Relaxed structures from a DFT study of an N dangling bond (backed by three Ga) near the interface of Si3N4 on the polar faces of GaN

They can include metastable forms and reference structures, such as a clean host or a free molecule. Learned potentials proposed many of the starting structures, and made any amorphous part.

A reaction's end (Ga75H22N146Si50, charge +1), relaxed in r2SCAN:
293
Lattice="11.4786 0 0 -0.4415 11.4701 0 -0.2932 -0.2245 23.9293" pbc="T T T"
H 7.219 10.285 0.013
N 10.15 1.217 0.425
N 0.031 6.626 0.545
N 9.181 4.4 0.684
N 1.684 0.423 0.821
N 6.975 1.967 0.801
N 3.83 2.711 0.838
N 0.754 3.56 0.831
N 6.13 4.98 0.76
N 2.162 8.852 0.822
N 10.536 9.629 0.776
N 4.295 11.087 0.778
N 3.054 5.772 0.854
N 8.302 7.351 0.921
N 5.261 8.079 0.886
N 7.41 10.402 0.998
Ga 0.408 1.669 1.35
Ga 8.818 2.511 1.259
Ga 10.135 7.835 1.348
Ga 9.232 10.956 1.316
Ga 5.621 3.23 1.441
Ga 10.957 4.882 1.419
Ga 4.741 6.27 1.414
Ga 1.781 7.026 1.365
Ga 0.837 10.176 1.381
Ga 6.492 0.197 1.477
Ga 3.358 0.896 1.458
Ga 2.566 4.09 1.466
Ga 7.845 5.562 1.463
Ga 3.904 9.326 1.491
Ga 6.996 8.603 1.556
N 8.776 2.494 3.235
N 0.347 1.737 3.324
N 10.962 4.826 3.335
N 1.69 7.085 3.346
N 10.102 7.843 3.306
N 9.213 10.933 3.288
N 6.528 0.207 3.391
N 3.467 0.945 3.4
N 5.658 3.25 3.361
N 2.567 3.999 3.402
N 7.87 5.546 3.376
N 4.811 6.312 3.378
N 3.907 9.362 3.406
N 0.811 10.12 3.352
N 6.997 8.612 3.455
Ga 1.672 0.445 3.992
Ga 10.088 1.228 3.988
Ga 7.008 1.994 3.988
Ga 3.888 2.728 4.035
Ga 0.799 3.504 3.999
Ga 9.207 4.267 3.978
Ga 6.1 5.035 4.026
Ga 3.019 5.805 3.989
Ga -0.055 6.599 4.018
Ga 8.35 7.335 4.019
Ga 2.116 8.858 4.022
Ga 10.529 9.641 3.976
Ga 7.456 10.42 4.011
Ga 5.225 8.08 4.06
Ga 4.33 11.153 4.062
N 10.087 1.222 5.943
N 7.005 1.985 5.933
N 0.806 3.506 5.948
N 9.211 4.267 5.922
N 3.019 5.802 5.945
N 10.524 9.645 5.93
N 1.683 0.455 5.956
N 3.901 2.74 5.974
N 6.111 5.027 5.957
N -0.07 6.579 5.958
N 8.34 7.341 5.953
N 5.223 8.092 5.987
N 2.126 8.873 5.965
N 7.448 10.413 5.952
N 4.341 11.157 5.995
Ga 6.555 0.203 6.609
Ga 3.441 0.962 6.626
Ga 0.376 1.729 6.626
Ga 8.763 2.49 6.594
Ga 5.668 3.243 6.602
Ga 2.572 4.021 6.604
Ga 10.977 4.785 6.591
Ga 7.882 5.549 6.565
Ga 4.78 6.297 6.604
Ga 1.709 7.083 6.597
Ga 10.1 7.875 6.603
Ga 7 8.621 6.58
Ga 3.89 9.367 6.615
Ga 0.805 10.148 6.624
Ga 9.213 10.909 6.611
N 8.758 2.494 8.537
N 5.665 3.234 8.544
N 10.99 4.788 8.538
N 7.879 5.562 8.497
N 4.787 6.286 8.545
N 1.716 7.086 8.534
N 10.108 7.902 8.548
N 6.996 8.626 8.518
N 3.891 9.355 8.549
N 6.546 0.192 8.56
N 3.444 0.965 8.575
N 0.386 1.725 8.593
N 2.575 4.016 8.557
N 0.815 10.146 8.59
N 9.213 10.908 8.566
Ga 9.204 4.299 9.132
Ga -0.055 6.598 9.14
Ga 8.334 7.352 9.123
Ga 5.233 8.081 9.144
Ga 10.085 1.225 9.2
Ga 6.992 1.977 9.194
Ga 3.895 2.748 9.222
Ga 0.831 3.512 9.244
Ga 6.128 5.016 9.161
Ga 3.012 5.798 9.202
Ga 2.132 8.857 9.225
Ga 7.443 10.395 9.191
Ga 4.315 11.139 9.181
Ga 1.704 0.44 9.286
Ga 10.544 9.678 9.286
N 8.345 7.375 11.035
N 10.064 1.241 11.136
N 9.198 4.339 11.052
N 6.142 4.983 11.108
N 3.006 5.799 11.145
N -0.059 6.633 11.057
N 5.247 8.045 11.076
N 4.277 11.092 11.114
N 6.994 1.959 11.157
N 3.896 2.755 11.173
N 0.828 3.525 11.239
N 2.146 8.83 11.179
N 7.43 10.393 11.156
N 1.717 0.426 11.265
N 10.554 9.74 11.315
Ga 6.477 0.153 11.717
Ga 8.775 2.563 11.7
Ga 10.961 4.866 11.655
Ga 7.871 5.621 11.718
Ga 4.798 6.25 11.706
Ga 10.093 7.895 11.733
Ga 7 8.585 11.705
Ga 5.668 3.215 11.777
Ga 1.676 7.048 11.818
Ga 3.933 9.28 11.753
Ga 3.489 0.962 11.867
Ga 0.351 1.71 11.855
Ga 2.604 4.05 11.926
Ga 9.128 10.998 11.87
Ga 0.93 10.101 12.009
H 3.76 1.115 13.446
H 0.209 1.52 13.393
N 6.107 -0.01 13.549
N 8.948 2.947 13.552
N 10.796 5.197 13.587
N 8.084 5.773 13.633
N 5.016 6.098 13.601
N 10.001 7.817 13.631
N 6.988 8.281 13.594
N 1.406 7.12 13.741
N 4.063 8.676 13.744
N 2.955 4.269 13.8
N 9.031 -0.012 13.932
N 5.584 3.129 13.866
H -0.011 4.532 14.004
N 1.572 9.809 13.957
H 6.556 3.38 14.085
Si 9.152 4.569 14.083
Si 8.405 7.416 14.149
H 4.267 9.615 14.124
Si 5.5 7.606 14.194
Si -0.214 6.832 14.266
Si 4.562 4.644 14.354
H 0.45 2.659 14.452
Si 2.388 8.33 14.48
H 9.33 10.961 14.48
Si 5.607 1.323 14.575
Si 6.966 11.165 14.617
Si 8.839 1.708 14.71
N 0.555 3.395 15.156
Si 0.901 10.594 15.248
N 7.261 1.365 15.281
Si 2.179 3.9 15.268
N 1.528 0.802 15.503
N 10.676 10.641 15.674
N 9.206 4.324 15.751
N 4.662 0.454 15.905
N 10.099 1.832 15.912
N 3.374 2.734 15.853
N 5.699 7.64 15.907
N 8.474 7.851 15.859
N 6.596 10.165 15.928
N -0.382 6.782 16.018
N 4.717 4.829 16.087
Si 10.616 3.456 16.174
N 2.809 8.034 16.172
Si -0.095 0.803 16.274
Si 3.027 1.171 16.278
H 9.045 5.116 16.359
N 1.958 5.247 16.403
Si 7.043 8.579 16.441
Si 9.811 7.579 16.898
Si 4.381 7.921 16.901
N 1.296 10.026 16.893
Si 5.275 10.855 16.912
Si 4.548 3.338 16.979
H 6.433 2.059 17.068
Si 3.455 5.389 17.2
Si 0.506 5.747 17.155
Si -0.357 10.194 17.293
N 4.254 9.57 17.534
N 11.075 4.204 17.618
Si 2.516 9.163 17.598
N 5.709 2.363 17.726
N 2.603 1.344 17.93
H 6.808 6.046 17.858
N 10.314 8.909 17.939
N -0.133 0.314 17.999
N 9.401 6.434 18.097
N 4.073 6.691 18.104
N 6.858 0.112 18.17
N 3.512 4 18.204
N 7.092 8.758 18.157
H 2.041 0.61 18.334
H 8.787 2.127 18.569
N 0.612 6.739 18.596
Si 7.932 5.993 18.806
Si 2.683 2.727 18.931
Si 7.38 10.353 18.873
Si 5.917 1.264 19.14
N 9.639 2.198 19.124
Si 10.066 3.882 19.053
N 8.358 4.424 19.344
N 2.114 8.847 19.338
Si 10.371 0.68 19.407
Si 10.571 6.509 19.378
N 8.986 10.669 19.489
Si 10.117 9.295 19.637
Si 6.509 8.124 19.721
Si 4.281 6.27 19.822
Si 1.613 7.266 19.942
N 4.986 -0.074 19.957
N 1.314 3.028 19.965
N 3.826 2.293 20.121
N 10.93 4.971 20.083
N 5.441 4.886 20.18
N 2.574 5.857 20.28
N 7.504 6.863 20.265
N 9.906 7.773 20.325
N 4.902 7.917 20.277
N 6.646 9.757 20.32
N 6.421 2.445 20.392
Si 7.121 4.029 20.435
N 2.153 0.317 20.517
Si 1.132 4.653 20.609
N -0.025 9.891 20.597
Si 1.717 10.061 20.58
Si 3.785 0.734 20.796
Si 4.906 3.354 20.762
Si 4.782 9.725 20.799
Si 1.139 1.599 21.045
N 10.997 0.948 21.127
H -0.386 10.7 21.116
Si 8.7 7.389 21.477
H 0.169 8.231 21.525
N 0.71 7.367 21.569
H 7.637 0.935 21.67
N 3.136 9.869 21.679
Si 7.256 10.102 21.921
N 8.349 0.324 22.092
N 7.363 4.281 22.186
N 0.778 4.828 22.322
N 8.216 8.769 22.336
N 4.532 3.621 22.425
N 9.545 6.032 22.371
N 5.527 10.139 22.409
N 4.099 0.939 22.48
Si 9.801 1.269 22.474
N 1.679 2.298 22.538
N 10.117 3.037 22.519
H 5.498 6.133 22.564
Si -0.158 6.238 22.647
Si 8.973 4.404 22.832
Si 5.784 4.734 22.934
Si 3.418 2.4 23.042
Si 0.383 3.352 23.038
Si 4.039 10.809 22.95
H 6.606 1.694 23.711
H 1.925 8.621 23.728
H 10.169 9.387 23.684
H 7.957 7.278 23.839
H 5.003 7.909 23.795

A reaction's end (Ga75H22N146Si50, charge +1), relaxed in r2SCAN:
293
Lattice="11.4786 0 0 -0.4415 11.4701 0 -0.2932 -0.2245 23.9293" pbc="T T T"
N 10.165 1.234 0.478
N 0.036 6.618 0.536
N 7.476 10.405 0.628
N 9.179 4.391 0.694
N 1.695 0.431 0.83
N 6.995 1.967 0.781
N 0.767 3.563 0.84
N 6.132 4.969 0.771
N 3.068 5.774 0.849
N 2.169 8.85 0.819
N 10.561 9.626 0.768
N 4.277 11.093 0.801
N 3.832 2.71 0.851
N 8.325 7.335 0.925
N 5.269 8.08 0.863
Ga 8.829 2.515 1.282
Ga 10.144 7.833 1.342
Ga 9.225 10.941 1.279
Ga 6.565 0.137 1.35
Ga 0.423 1.674 1.375
Ga 5.631 3.209 1.446
Ga 10.961 4.88 1.421
Ga 4.752 6.28 1.418
Ga 1.787 7.025 1.357
Ga 7.034 8.667 1.425
Ga 0.851 10.179 1.385
Ga 3.367 0.896 1.485
Ga 2.575 4.098 1.474
Ga 7.852 5.569 1.466
Ga 3.914 9.319 1.489
N 8.785 2.495 3.244
N 6.56 0.186 3.298
N 0.362 1.737 3.339
N 10.97 4.825 3.336
N 1.699 7.084 3.34
N 10.119 7.843 3.3
N 9.218 10.927 3.255
N 3.479 0.947 3.416
N 5.668 3.24 3.36
N 2.578 4.002 3.408
N 7.877 5.545 3.377
N 4.824 6.311 3.376
N 7.011 8.636 3.362
N 3.915 9.357 3.4
N 0.824 10.122 3.353
Ga 1.685 0.442 4.002
Ga 10.096 1.22 3.977
Ga 7.017 1.969 3.96
Ga 3.898 2.73 4.04
Ga 0.808 3.507 4.005
Ga 9.213 4.27 3.982
Ga 6.111 5.029 4.022
Ga 3.031 5.81 3.989
Ga -0.046 6.599 4.016
Ga 8.349 7.351 3.978
Ga 5.255 8.088 4.025
Ga 2.127 8.856 4.019
Ga 10.538 9.641 3.962
Ga 7.467 10.416 3.979
Ga 4.362 11.15 4.026
N 10.096 1.218 5.934
N 7.011 1.974 5.911
N 9.219 4.266 5.923
N 3.028 5.803 5.945
N 8.343 7.346 5.924
N 10.533 9.646 5.919
N 7.458 10.411 5.926
N 1.694 0.452 5.962
N 3.91 2.74 5.977
N 0.816 3.506 5.952
N 6.12 5.023 5.953
N -0.061 6.578 5.956
N 5.242 8.092 5.961
N 2.137 8.871 5.962
N 4.36 11.156 5.968
Ga 6.568 0.196 6.597
Ga 3.458 0.957 6.617
Ga 0.384 1.727 6.623
Ga 8.769 2.485 6.581
Ga 5.681 3.237 6.594
Ga 2.583 4.022 6.605
Ga 10.985 4.785 6.591
Ga 7.89 5.555 6.552
Ga 4.792 6.3 6.593
Ga 1.717 7.082 6.595
Ga 10.103 7.875 6.588
Ga 7.011 8.622 6.567
Ga 3.907 9.366 6.596
Ga 0.813 10.144 6.619
Ga 9.219 10.905 6.599
N 8.763 2.492 8.528
N 5.676 3.231 8.538
N 10.997 4.786 8.538
N 7.887 5.563 8.487
N 4.796 6.286 8.537
N 1.723 7.084 8.533
N 10.113 7.9 8.537
N 7.003 8.625 8.507
N 3.901 9.353 8.535
N 6.555 0.189 8.551
N 3.455 0.96 8.568
N 0.393 1.724 8.591
N 2.584 4.014 8.558
N 0.822 10.143 8.586
N 9.219 10.905 8.557
Ga 9.209 4.298 9.125
Ga -0.05 6.599 9.136
Ga 8.341 7.351 9.117
Ga 5.241 8.079 9.136
Ga 10.091 1.222 9.193
Ga 7 1.972 9.189
Ga 3.904 2.744 9.216
Ga 0.839 3.51 9.242
Ga 6.136 5.015 9.153
Ga 3.021 5.797 9.2
Ga 2.142 8.855 9.218
Ga 7.45 10.392 9.186
Ga 4.326 11.134 9.176
Ga 1.713 0.437 9.279
Ga 10.55 9.674 9.278
N 9.202 4.336 11.048
N 8.35 7.373 11.031
N 10.069 1.238 11.132
N 6.148 4.981 11.104
N 3.013 5.797 11.145
N -0.055 6.632 11.055
N 5.253 8.042 11.072
N 4.285 11.088 11.111
N 6.999 1.954 11.154
N 3.902 2.752 11.17
N 0.834 3.524 11.238
N 2.153 8.828 11.175
N 7.435 10.389 11.153
N 1.723 0.423 11.259
N 10.559 9.737 11.311
Ga 6.483 0.149 11.72
Ga 8.78 2.56 11.697
Ga 10.965 4.865 11.651
Ga 7.877 5.62 11.715
Ga 4.805 6.248 11.707
Ga 10.096 7.894 11.732
Ga 7.004 8.582 11.703
Ga 3.939 9.276 11.749
Ga 5.674 3.212 11.772
Ga 1.681 7.046 11.815
Ga 3.494 0.958 11.864
Ga 0.357 1.706 11.85
Ga 2.611 4.048 11.925
Ga 9.133 10.994 11.865
Ga 0.935 10.099 12.005
H 3.755 1.106 13.443
H 0.214 1.514 13.389
N 6.115 -0.01 13.555
N 8.948 2.943 13.55
N 10.798 5.195 13.586
N 8.088 5.774 13.632
N 5.022 6.096 13.605
N 10.003 7.817 13.632
N 6.99 8.28 13.594
N 1.408 7.116 13.74
N 4.066 8.672 13.745
N 2.96 4.265 13.805
N 9.032 -0.017 13.935
N 5.589 3.125 13.87
H -0.007 4.531 13.999
N 1.571 9.804 13.96
H 6.563 3.378 14.084
Si 9.153 4.567 14.079
H 4.268 9.611 14.123
Si 8.406 7.418 14.153
Si 5.505 7.605 14.2
Si -0.212 6.832 14.266
Si 4.567 4.641 14.357
H 0.455 2.652 14.452
Si 2.389 8.325 14.48
H 9.332 10.957 14.481
Si 5.621 1.323 14.584
Si 6.97 11.155 14.628
Si 8.842 1.702 14.709
N 0.559 3.388 15.156
N 7.268 1.361 15.296
Si 2.181 3.897 15.271
Si 0.896 10.583 15.253
N 1.527 0.792 15.506
N 9.208 4.322 15.748
N 10.672 10.633 15.684
N 4.673 0.459 15.917
N 10.101 1.828 15.911
N 3.376 2.728 15.861
N 5.702 7.638 15.915
N 8.475 7.852 15.865
N 6.597 10.154 15.939
N -0.38 6.79 16.022
N 4.717 4.822 16.095
Si 10.618 3.452 16.169
N 2.808 8.027 16.172
Si -0.098 0.795 16.276
Si 3.029 1.161 16.274
H 9.058 5.121 16.349
N 1.951 5.24 16.411
Si 7.047 8.572 16.474
Si 9.815 7.59 16.903
Si 4.381 7.918 16.903
N 1.288 10.015 16.899
Si 5.277 10.838 16.916
Si 4.546 3.334 16.988
H 6.457 2.085 17.131
Si 3.449 5.383 17.204
Si 0.495 5.747 17.162
Si -0.362 10.19 17.307
N 4.246 9.564 17.538
N 11.067 4.2 17.616
Si 2.51 9.153 17.602
N 5.714 2.378 17.776
H 6.814 6.038 17.8
N 2.611 1.327 17.929
N -0.136 0.314 18.004
N 10.297 8.918 17.963
N 9.409 6.44 18.097
N 4.065 6.686 18.104
N 6.832 0.084 18.193
N 3.509 3.994 18.211
N 7.094 8.726 18.192
H 2.048 0.595 18.332
H 8.791 2.117 18.53
N 0.592 6.736 18.608
Si 7.927 6.005 18.759
Si 2.692 2.709 18.929
Si 10.044 3.883 19.043
Si 7.315 10.313 18.972
Si 5.849 1.206 19.121
N 9.62 2.197 19.117
N 8.331 4.425 19.309
N 2.096 8.842 19.337
Si 10.366 0.685 19.403
Si 10.553 6.516 19.403
N 8.954 10.688 19.52
Si 10.077 9.299 19.663
Si 4.253 6.288 19.82
Si 6.496 8.11 19.786
Si 1.598 7.264 19.944
N 4.998 -0.085 20.006
N 1.346 3.026 19.976
N 3.888 2.252 20.078
N 10.915 4.959 20.08
N 5.427 4.859 20.16
N 2.561 5.85 20.276
N 7.472 6.78 20.261
N 4.881 7.867 20.324
N 6.454 2.45 20.43
Si 7.099 4.186 20.443
N 9.846 7.776 20.352
N 6.617 9.704 20.404
N 2.139 0.322 20.504
Si 1.123 4.648 20.604
N -0.045 9.887 20.606
Si 1.701 10.057 20.579
Si 3.771 0.701 20.82
Si 4.849 3.382 20.784
Si 4.862 9.714 20.858
Si 1.124 1.597 21.044
N 10.987 0.961 21.12
H -0.4 10.703 21.122
H 8.585 -0.047 21.195
H 6.828 1.956 21.242
Si 8.649 7.322 21.507
H 0.144 8.218 21.519
N 0.682 7.351 21.554
N 3.1 9.884 21.676
N 8.507 0.13 22.2
N 7.351 4.268 22.194
N 0.78 4.815 22.317
N 4.513 3.614 22.435
N 9.548 5.975 22.361
N 4.088 0.935 22.495
N 1.672 2.286 22.542
N 10.126 3.011 22.548
N 8.076 8.556 22.471
N 5.437 10.078 22.502
Si 9.826 1.223 22.556
H 5.481 6.112 22.553
Si -0.167 6.216 22.644
Si 7.194 10.005 22.692
Si 8.983 4.37 22.847
Si 0.382 3.346 23.047
Si 5.774 4.729 22.962
Si 3.964 10.783 22.98
Si 3.394 2.381 23.066
H 6.645 1.729 23.69
H 1.929 8.623 23.726
H 10.224 9.377 23.676
H 8.003 7.304 23.835
H 4.962 7.908 23.771

A reaction's end (Ga75H22N146Si50, charge +1), relaxed in r2SCAN under constraints:
293
Lattice="11.4786 0 0 -0.4415 11.4701 0 -0.2932 -0.2245 23.9293" pbc="T T T"
N 10.164 1.25 0.494
N 0.034 6.627 0.533
N 7.477 10.41 0.642
N 9.181 4.4 0.693
N 1.69 0.441 0.842
N 3.831 2.721 0.844
N 0.767 3.571 0.839
N 6.132 4.976 0.765
N 2.167 8.86 0.822
N 10.556 9.636 0.765
N 4.284 11.098 0.801
N 7.005 1.979 0.932
N 3.064 5.783 0.861
N 8.32 7.342 0.924
N 5.266 8.087 0.863
Ga 8.789 2.518 1.284
Ga 10.144 7.841 1.339
Ga 9.228 10.963 1.288
Ga 6.571 0.19 1.351
Ga 0.416 1.689 1.383
Ga 5.654 3.197 1.437
Ga 10.955 4.88 1.42
Ga 4.761 6.278 1.409
Ga 1.784 7.035 1.359
Ga 7.026 8.673 1.436
Ga 0.85 10.188 1.391
Ga 3.373 0.909 1.477
Ga 2.578 4.097 1.472
Ga 7.846 5.564 1.468
Ga 3.916 9.331 1.491
N 6.558 0.176 3.323
N 0.367 1.745 3.347
N 8.805 2.51 3.276
N 10.971 4.836 3.337
N 1.697 7.092 3.341
N 10.117 7.852 3.296
N 9.22 10.935 3.262
N 3.48 0.954 3.414
N 5.654 3.26 3.377
N 2.575 4.01 3.408
N 7.877 5.552 3.381
N 4.823 6.32 3.373
N 7.013 8.639 3.367
N 3.913 9.363 3.402
N 0.823 10.129 3.357
Ga 7.017 1.98 3.935
Ga 1.69 0.451 4.001
Ga 10.099 1.23 3.985
Ga 3.898 2.739 4.04
Ga 0.807 3.517 4.005
Ga 9.216 4.278 3.989
Ga 6.108 5.036 4.023
Ga 3.031 5.816 3.984
Ga -0.047 6.606 4.013
Ga 8.349 7.355 3.979
Ga 5.253 8.094 4.024
Ga 2.128 8.863 4.019
Ga 10.537 9.649 3.963
Ga 7.467 10.421 3.985
Ga 4.363 11.156 4.028
N 10.099 1.223 5.945
N 7.011 1.981 5.907
N 9.22 4.278 5.933
N 3.028 5.81 5.944
N 8.344 7.353 5.926
N 10.534 9.652 5.922
N 7.461 10.415 5.934
N 1.695 0.459 5.964
N 3.907 2.747 5.981
N 0.815 3.514 5.955
N 6.12 5.034 5.958
N -0.061 6.586 5.957
N 5.242 8.099 5.962
N 2.137 8.878 5.964
N 4.357 11.163 5.974
Ga 6.569 0.207 6.59
Ga 3.458 0.964 6.617
Ga 0.386 1.734 6.623
Ga 8.766 2.492 6.576
Ga 5.683 3.242 6.587
Ga 2.583 4.029 6.603
Ga 10.986 4.793 6.592
Ga 7.89 5.563 6.554
Ga 4.792 6.307 6.591
Ga 1.718 7.089 6.592
Ga 10.104 7.882 6.588
Ga 7.011 8.628 6.567
Ga 3.907 9.373 6.595
Ga 0.814 10.151 6.618
Ga 9.221 10.912 6.601
N 8.764 2.498 8.529
N 5.676 3.238 8.538
N 10.998 4.794 8.542
N 7.887 5.571 8.491
N 4.795 6.294 8.539
N 1.723 7.091 8.533
N 10.114 7.907 8.539
N 7.004 8.63 8.509
N 3.901 9.359 8.537
N 6.556 0.195 8.55
N 3.455 0.967 8.572
N 0.395 1.731 8.595
N 2.584 4.022 8.559
N 0.823 10.15 8.588
N 9.22 10.911 8.561
Ga 9.209 4.303 9.122
Ga 6.136 5.022 9.149
Ga -0.05 6.606 9.135
Ga 8.341 7.358 9.117
Ga 5.242 8.086 9.134
Ga 10.092 1.23 9.19
Ga 7 1.979 9.184
Ga 3.905 2.752 9.212
Ga 0.839 3.518 9.24
Ga 3.021 5.804 9.197
Ga 2.143 8.862 9.215
Ga 7.45 10.399 9.182
Ga 4.327 11.142 9.17
Ga 1.714 0.445 9.279
Ga 10.551 9.681 9.276
N 9.203 4.342 11.048
N 8.351 7.38 11.033
N 10.07 1.245 11.132
N 6.148 4.988 11.103
N 3.013 5.804 11.146
N -0.054 6.639 11.056
N 5.253 8.049 11.073
N 4.286 11.094 11.109
N 6.999 1.959 11.153
N 3.902 2.76 11.171
N 0.834 3.531 11.24
N 2.153 8.834 11.176
N 7.436 10.395 11.151
N 1.726 0.432 11.266
N 10.561 9.744 11.312
Ga 10.964 4.871 11.649
Ga 6.484 0.153 11.713
Ga 8.78 2.565 11.694
Ga 7.878 5.626 11.711
Ga 4.806 6.254 11.703
Ga 10.097 7.901 11.731
Ga 7.005 8.589 11.701
Ga 3.939 9.283 11.744
Ga 5.677 3.22 11.766
Ga 1.68 7.052 11.812
Ga 3.5 0.965 11.859
Ga 0.357 1.714 11.851
Ga 2.61 4.055 11.918
Ga 9.134 11.001 11.859
Ga 0.935 10.106 12
H 3.793 1.122 13.444
H 0.212 1.527 13.389
N 6.112 -0.018 13.548
N 8.944 2.948 13.549
N 10.796 5.199 13.586
N 8.086 5.778 13.632
N 5.021 6.101 13.605
N 10.003 7.82 13.632
N 6.989 8.286 13.595
N 1.409 7.117 13.742
N 4.065 8.675 13.746
N 2.959 4.277 13.806
N 9.029 -0.013 13.934
N 5.587 3.131 13.865
H -0.011 4.534 13.998
N 1.572 9.805 13.96
H 6.561 3.379 14.082
Si 9.151 4.57 14.078
H 4.268 9.616 14.121
Si 8.406 7.422 14.152
Si 5.505 7.611 14.199
Si -0.214 6.834 14.266
Si 4.573 4.644 14.355
H 0.453 2.659 14.451
Si 2.391 8.329 14.475
H 9.328 10.958 14.478
Si 5.606 1.319 14.564
Si 6.966 11.158 14.623
Si 8.837 1.706 14.706
N 0.556 3.396 15.156
N 7.258 1.362 15.284
Si 2.176 3.903 15.272
Si 0.892 10.579 15.253
N 1.519 0.789 15.501
N 9.205 4.325 15.747
N 10.668 10.627 15.684
N 3.365 2.726 15.844
N 4.666 0.455 15.912
N 10.098 1.83 15.907
N 5.702 7.641 15.914
N 8.475 7.857 15.862
N 6.595 10.162 15.939
N -0.38 6.791 16.023
N 4.719 4.816 16.092
Si 10.614 3.454 16.171
N 2.813 8.028 16.173
Si -0.106 0.791 16.275
Si 3.016 1.161 16.272
H 9.052 5.121 16.351
N 1.958 5.244 16.423
Si 7.047 8.578 16.466
Si 9.809 7.587 16.905
Si 4.385 7.913 16.909
N 1.288 10.012 16.898
Si 5.282 10.851 16.924
Si 4.538 3.321 16.972
H 6.447 2.053 17.096
Si 3.463 5.382 17.211
Si 0.491 5.748 17.166
Si -0.363 10.187 17.307
N 4.243 9.567 17.533
N 11.068 4.207 17.614
Si 2.506 9.151 17.609
N 5.681 2.316 17.727
H 6.811 6.016 17.796
N 2.598 1.34 17.922
N -0.139 0.309 18
N 10.3 8.912 17.964
N 9.398 6.44 18.1
N 4.071 6.686 18.109
N 6.846 0.082 18.203
N 3.517 3.984 18.204
N 7.093 8.732 18.184
H 2.047 0.602 18.335
H 8.771 2.12 18.573
N 0.586 6.74 18.61
Si 7.918 5.979 18.763
Si 2.678 2.714 18.935
Si 10.049 3.881 19.044
Si 7.337 10.316 18.966
N 9.635 2.198 19.105
Si 5.9 1.229 19.159
N 8.344 4.414 19.314
N 2.099 8.835 19.337
Si 10.376 0.691 19.407
Si 10.544 6.521 19.403
N 8.967 10.683 19.521
Si 10.09 9.295 19.665
Si 4.262 6.271 19.834
Si 6.492 8.1 19.77
Si 1.598 7.259 19.948
N 5.002 -0.071 20.004
N 1.311 3.03 19.956
N 3.82 2.271 20.119
N 10.914 4.969 20.079
N 5.418 4.88 20.167
N 7.472 6.788 20.241
N 6.399 2.488 20.328
N 2.554 5.844 20.268
N 4.879 7.873 20.318
Si 7.109 4.079 20.434
N 9.842 7.779 20.358
N 6.613 9.694 20.384
N 2.134 0.312 20.488
Si 1.121 4.646 20.609
N -0.039 9.879 20.613
Si 1.709 10.054 20.582
Si 3.761 0.71 20.813
Si 4.875 3.36 20.758
Si 4.861 9.726 20.864
Si 1.128 1.599 21.038
N 10.998 0.958 21.112
H -0.389 10.711 21.111
H 8.388 11.185 21.236
Si 8.635 7.288 21.485
H 0.152 8.224 21.521
N 0.684 7.353 21.552
N 3.115 9.877 21.673
H 6.677 1.497 22.103
N 8.68 -0.044 22.222
N 7.359 4.287 22.172
N 0.771 4.817 22.318
N 4.522 3.608 22.418
N 9.545 5.981 22.356
N 7.989 8.535 22.413
N 4.026 0.921 22.493
N 1.666 2.295 22.532
N 10.124 3.001 22.543
N 5.455 10.111 22.493
Si 9.842 1.199 22.572
H 5.482 6.102 22.559
Si -0.167 6.221 22.646
Si 8.971 4.355 22.845
Si 7.198 10.029 22.753
H 6.613 1.546 22.864
Si 5.784 4.712 22.95
Si 0.375 3.343 23.046
Si 3.971 10.802 22.983
Si 3.402 2.397 23.055
H 1.929 8.634 23.729
H 10.247 9.414 23.673
H 7.973 7.239 23.834
H 4.965 7.909 23.771
